Relaxed crystal structures

TlAu3Se2 (R-3m), relaxed in r2SCAN+rVV10:
{"group": "R-3m", "cell": {"a": 6.417, "c": 14.453}, "sites": [["Tl", "3a", 0, 0, 0], ["Au", "9e", 0.5, 0, 0], ["Se", "6c", 0, 0, 0.2231]]}

Tl2Au4Se3 (Pmmn), relaxed in r2SCAN+rVV10:
{"group": "Pmmn", "origin": 2, "cell": {"a": 7.735, "b": 11.956, "c": 4.868}, "sites": [["Au", "4c", 0, 0, 0], ["Au", "4e", 0.25, 0.0806, 0.562], ["Se", "4e", 0.25, 0.9218, 0.2443], ["Se", "2a", 0.25, 0.25, 0.8409], ["Tl", "4f", 0.5257, 0.25, 0.2929]]}

TlAuSe (C2/m), relaxed in r2SCAN+rVV10:
{"group": "C2/m", "cell": {"a": 6.4, "b": 6.862, "c": 7.643, "beta": 99.87}, "sites": [["Au", "4e", 0.25, 0.25, 0], ["Se", "4i", 0.2867, 0, 0.2336], ["Tl", "4i", 0.7756, 0, 0.3274]]}

TlAu3Se2 (P21/m), relaxed in r2SCAN+rVV10:
{"group": "P2_1/m", "cell": {"a": 4.864, "b": 7.162, "c": 9.234, "beta": 104.78}, "sites": [["Au", "2a", 0, 0, 0], ["Au", "2d", 0.5, 0, 0.5], ["Au", "2e", 0.4459, 0.25, 0.168], ["Se", "2e", 0.6466, 0.25, 0.9508], ["Se", "2e", 0.1977, 0.25, 0.3687], ["Tl", "2e", 0.9602, 0.75, 0.3023]]}

TlAu2SeBr (P21/m), relaxed in r2SCAN+rVV10:
{"group": "P2_1/m", "cell": {"a": 5.167, "b": 6.775, "c": 8.17, "beta": 103.86}, "sites": [["Au", "2a", 0, 0, 0], ["Au", "2e", 0.7066, 0.25, 0.1956], ["Se", "2e", 0.3205, 0.25, 0.9602], ["Br", "2e", 0.1156, 0.25, 0.4296], ["Tl", "2e", 0.2917, 0.75, 0.327]]}

TlAu3Se2 (C2/m), relaxed in PBEsol:
{"group": "C2/m", "cell": {"a": 15.665, "b": 6.274, "c": 7.782, "beta": 123.85}, "sites": [["Au", "8j", 0.104, 0.2488, 0.0471], ["Au", "4i", 0.332, 0, 0.3005], ["Se", "4i", 0.1876, 0, 0.3389], ["Se", "4i", 0.4702, 0, 0.2431], ["Tl", "4i", 0.1891, 0, 0.7935]]}

Tl2PtSe2 (Cmmm), relaxed in r2SCAN+rVV10:
{"group": "Cmmm", "cell": {"a": 7.451, "b": 9.388, "c": 3.715}, "sites": [["Tl", "4i", 0, 0.3072, 0], ["Pt", "2a", 0, 0, 0], ["Se", "4h", 0.2214, 0, 0.5]]}
